Relaxed crystal structures

LiNi(SO4)F (P-1), relaxed in r2SCAN:
{"group": "P-1", "cell": {"a": 5.114, "b": 5.366, "c": 7.117, "alpha": 106.87, "beta": 107.7, "gamma": 98.86}, "sites": [["Li", "2i", 0.28, 0.6461, 0.2954], ["Ni", "1a", 0, 0, 0], ["Ni", "1b", 0, 0, 0.5], ["S", "2i", 0.3238, 0.6463, 0.7533], ["O", "2i", 0.0917, 0.6511, 0.838], ["O", "2i", 0.2852, 0.789, 0.6008], ["O", "2i", 0.3158, 0.3617, 0.6416], ["O", "2i", 0.3971, 0.2348, 0.0738], ["F", "2i", 0.1245, 0.9181, 0.2586]]}

LiCo(SO4)F (P-1), relaxed in r2SCAN:
{"group": "P-1", "cell": {"a": 5.16, "b": 5.412, "c": 7.196, "alpha": 106.42, "beta": 108.16, "gamma": 99.29}, "sites": [["Li", "2i", 0.2822, 0.6498, 0.3045], ["Co", "1a", 0, 0, 0], ["Co", "1b", 0, 0, 0.5], ["S", "2i", 0.3229, 0.6446, 0.7527], ["O", "2i", 0.0878, 0.6461, 0.83], ["O", "2i", 0.2866, 0.7841, 0.5997], ["O", "2i", 0.3193, 0.3633, 0.6449], ["O", "2i", 0.4022, 0.2308, 0.0724], ["F", "2i", 0.1286, 0.9189, 0.2599]]}

LiMn(SO4)F (P-1), relaxed in r2SCAN:
{"group": "P-1", "cell": {"a": 5.189, "b": 5.601, "c": 7.402, "alpha": 106.39, "beta": 108.58, "gamma": 97.95}, "sites": [["Li", "2i", 0.2727, 0.6385, 0.3061], ["Mn", "1a", 0, 0, 0], ["Mn", "1b", 0, 0, 0.5], ["S", "2i", 0.3242, 0.6373, 0.749], ["O", "2i", 0.0898, 0.6425, 0.8229], ["O", "2i", 0.2822, 0.7669, 0.5959], ["O", "2i", 0.3292, 0.3674, 0.6502], ["O", "2i", 0.4055, 0.2369, 0.0807], ["F", "2i", 0.1319, 0.9071, 0.26]]}

Li2Mn(SO4)F2 (P-1), relaxed in r2SCAN:
{"group": "P-1", "cell": {"a": 8.502, "b": 5.939, "c": 5.391, "alpha": 87.75, "beta": 109.24, "gamma": 58.67}, "sites": [["Li", "2i", 0.1488, 0.2727, 0.4547], ["Li", "2i", 0.223, 0.6912, 0.506], ["Mn", "2i", 0.1933, -0.0121, -0.0146], ["S", "2i", 0.4025, 0.3244, 0.1265], ["O", "2i", 0.322, 0.1835, 0.218], ["O", "2i", 0.6294, 0.1439, 0.2604], ["O", "2i", 0.3375, 0.577, 0.222], ["O", "2i", 0.3368, 0.384, 0.8316], ["F", "2i", 0.0432, 0.0724, 0.2498], ["F", "2i", 0.0042, 0.6613, 0.3292]]}

Li2Co(SO4)F2 (P-1), relaxed in r2SCAN:
{"group": "P-1", "cell": {"a": 8.388, "b": 5.795, "c": 5.286, "alpha": 88.81, "beta": 109.84, "gamma": 59.13}, "sites": [["Li", "2i", 0.1597, 0.2702, 0.4711], ["Li", "2i", 0.2188, 0.6993, 0.5008], ["Co", "2i", 0.1891, -0.0101, -0.0139], ["S", "2i", 0.4026, 0.3233, 0.1161], ["O", "2i", 0.3242, 0.176, 0.2135], ["O", "2i", 0.6316, 0.144, 0.2498], ["O", "2i", 0.3376, 0.5813, 0.2161], ["O", "2i", 0.3335, 0.3808, 0.8161], ["F", "2i", 0.0386, 0.0762, 0.2413], ["F", "2i", -0.0011, 0.666, 0.3194]]}

Li2Mn(SO4)F2 (P-1), relaxed in r2SCAN+U:
{"group": "P-1", "cell": {"a": 8.504, "b": 5.945, "c": 5.418, "alpha": 87.56, "beta": 109.19, "gamma": 58.65}, "sites": [["Li", "2i", 0.146, 0.2725, 0.4508], ["Li", "2i", 0.2242, 0.6892, 0.5068], ["Mn", "2i", 0.1937, -0.0125, -0.0155], ["S", "2i", 0.4033, 0.3238, 0.129], ["O", "2i", 0.3219, 0.1835, 0.2184], ["O", "2i", 0.6303, 0.1424, 0.2633], ["O", "2i", 0.3385, 0.5755, 0.2244], ["O", "2i", 0.3384, 0.3846, 0.8355], ["F", "2i", 0.0426, 0.0725, 0.2486], ["F", "2i", 0.0055, 0.6601, 0.3317]]}

Li2MnOS (P4/mmm), relaxed in r2SCAN:
{"group": "P4/mmm", "cell": {"a": 3.851, "c": 4.068}, "sites": [["S", "1a", 0, 0, 0], ["O", "1d", 0.5, 0.5, 0.5], ["Mn", "1c", 0.5, 0.5, 0], ["Li", "2e", 0, 0.5, 0.5]]}
